Relaxed structures: Fm-3m Co2MnSi(111) on P-3m1 La2O2S(0001)

1 cell of Co2MnSi(111) on 1 of La2O2S(0001), with [1-10] along [11-20]; the film is strained by +2.6% and +2.6% in the plane and −2.8% along its normal. The learned potential PET-MAD placed the film on the substrate, for up to three pairs of terminations. DFT then relaxed up to 6 Å on each side of the interface, with the rest of the substrate held and the rest of the film rigid, and the same atoms of each slab alone.

The interface (8 Co, 6 La, 4 Mn, 6 O, 3 S and 4 Si atoms), relaxed in r2SCAN+rVV10:
31
Lattice="4.0424 0 0 -2.0212 3.5008 0 0 0 46.08" pbc="T T F"
O -0.005 2.33 6.835
La 2.015 1.164 7.403
S 4.037 0.001 9.37
La -0.007 2.331 11.328
O 2.021 1.167 11.96
O 0 2.334 13.74
La 2.021 1.167 14.374
S 0 0 16.315
La 0 2.334 18.257
O 2.021 1.167 18.891
O 0 2.334 20.671
La 2.021 1.167 21.308
S 0 0 23.253
La 0 2.334 25.192
O 2.021 1.167 25.753
Mn 2.022 1.167 27.684
Co 0 2.334 28.529
Si 4.041 0.001 29.309
Co 2.017 1.17 30.084
Mn -0.005 2.337 30.906
Co 4.037 0.003 31.681
Si 2.015 1.171 32.483
Co -0.006 2.338 33.295
Mn 4.037 0.004 34.076
Co 2.015 1.171 34.858
Si -0.006 2.338 35.639
Co 4.037 0.004 36.421
Mn 2.015 1.171 37.202
Co -0.006 2.338 37.984
Si 4.037 0.004 38.766
Co 2.015 1.171 39.547

The slab of P-3m1 La2O2S(0001) alone (6 La, 6 O and 3 S atoms), relaxed in r2SCAN+rVV10:
15
Lattice="4.0424 0 0 -2.0212 3.5008 0 0 0 32" pbc="T T F"
O -0.005 2.33 6.521
La 2.015 1.164 7.089
S 4.037 0.001 9.057
La -0.007 2.331 11.014
O 2.021 1.167 11.646
O 0 2.334 13.426
La 2.021 1.167 14.061
S 0 0 16.002
La 0 2.334 17.943
O 2.021 1.167 18.578
O 0 2.334 20.358
La 2.021 1.167 20.996
S 0 0 22.939
La -0.001 2.334 24.886
O 2.021 1.167 25.455

The strained slab of Fm-3m Co2MnSi(111) alone (8 Co, 4 Mn and 4 Si atoms), relaxed in r2SCAN+rVV10:
16
Lattice="4.0424 0 0 -2.0212 3.5008 0 0 0 25.6" pbc="T T F"
Mn 2.022 1.168 6.735
Co 0.001 2.334 7.644
Si 0 0.001 8.428
Co 2.019 1.169 9.188
Mn -0.002 2.336 10.014
Co 4.04 0.002 10.794
Si 2.017 1.171 11.584
Co -0.004 2.338 12.409
Mn 4.038 0.004 13.191
Co 2.017 1.171 13.972
Si -0.004 2.338 14.754
Co 4.038 0.004 15.536
Mn 2.017 1.171 16.317
Co -0.004 2.338 17.099
Si 4.038 0.004 17.88
Co 2.017 1.171 18.662

The interface (8 Co, 6 La, 4 Mn, 6 O, 3 S and 4 Si atoms), relaxed in r2SCAN+rVV10:
31
Lattice="4.0424 0 0 -2.0212 3.5008 0 0 0 46.08" pbc="T T F"
O -0.005 2.33 6.877
La 2.015 1.164 7.445
S 4.037 0.001 9.413
La -0.007 2.331 11.37
O 2.021 1.167 12.002
O 0 2.334 13.782
La 2.021 1.167 14.417
S 0 0 16.358
La 0 2.334 18.299
O 2.021 1.167 18.934
O 0 2.334 20.714
La 2.02 1.167 21.351
S 4.042 0 23.297
La -0.001 2.335 25.242
O 2.02 1.168 25.76
Si 2.019 1.169 27.518
Co 0.001 2.333 28.2
Mn 4.04 0.002 28.763
Co 2.016 1.17 29.766
Si -0.003 2.336 30.531
Co 4.039 0.002 31.277
Mn 2.017 1.17 32.105
Co -0.005 2.337 32.902
Si 4.037 0.003 33.684
Co 2.016 1.17 34.465
Mn -0.005 2.337 35.247
Co 4.037 0.003 36.028
Si 2.016 1.17 36.81
Co -0.005 2.337 37.591
Mn 4.037 0.003 38.373
Co 2.016 1.17 39.155

The strained slab of Fm-3m Co2MnSi(111) alone (8 Co, 4 Mn and 4 Si atoms), relaxed in r2SCAN+rVV10:
16
Lattice="4.0424 0 0 -2.0212 3.5008 0 0 0 25.6" pbc="T T F"
Si 2.015 1.172 7.046
Co -0.005 2.338 7.702
Mn 4.038 0.004 8.26
Co 2.017 1.171 9.272
Si -0.005 2.338 10.021
Co 4.037 0.004 10.791
Mn 2.016 1.171 11.613
Co -0.005 2.338 12.409
Si 4.037 0.004 13.191
Co 2.016 1.171 13.972
Mn -0.005 2.338 14.754
Co 4.037 0.004 15.536
Si 2.016 1.171 16.317
Co -0.005 2.338 17.099
Mn 4.037 0.004 17.88
Co 2.016 1.171 18.662

The interface (8 Co, 6 La, 4 Mn, 6 O, 3 S and 4 Si atoms), relaxed in r2SCAN+rVV10:
31
Lattice="4.0424 0 0 -2.0212 3.5008 0 0 0 46.08" pbc="T T F"
O -0.005 2.33 6.875
La 2.015 1.164 7.443
S 4.037 0.001 9.41
La -0.007 2.331 11.367
O 2.021 1.167 11.999
O 0 2.334 13.78
La 2.021 1.167 14.414
S 0 0 16.355
La 0 2.334 18.296
O 2.021 1.167 18.931
O 0 2.334 20.711
La 2.021 1.167 21.347
S 2.02 3.5 23.288
La -0.003 2.333 25.233
O 2.018 1.166 25.7
Co 2.015 1.164 27.534
Mn 2.014 3.498 28.349
Co -0.007 2.331 29.05
Si 2.014 1.164 29.876
Co 2.013 3.498 30.721
Mn -0.009 2.331 31.463
Co 2.012 1.165 32.248
Si 2.012 3.498 33.084
Co -0.01 2.331 33.866
Mn 2.012 1.164 34.647
Co 2.012 3.498 35.429
Si -0.01 2.331 36.21
Co 2.012 1.164 36.992
Mn 2.012 3.498 37.773
Co -0.01 2.331 38.555
Si 2.012 1.164 39.337

The strained slab of Fm-3m Co2MnSi(111) alone (8 Co, 4 Mn and 4 Si atoms), relaxed in r2SCAN+rVV10:
16
Lattice="4.0424 0 0 -2.0212 3.5008 0 0 0 25.6" pbc="T T F"
Co 2.005 1.158 6.936
Mn 2.004 3.493 7.674
Co -0.015 2.325 8.386
Si 2.004 1.159 9.215
Co 2.002 3.494 10.052
Mn -0.019 2.327 10.785
Co 2.001 1.16 11.58
Si 2.002 3.494 12.409
Co -0.02 2.327 13.191
Mn 2.002 1.16 13.972
Co 2.002 3.494 14.754
Si -0.02 2.327 15.536
Co 2.002 1.16 16.317
Mn 2.002 3.494 17.099
Co -0.02 2.327 17.88
Si 2.002 1.16 18.662
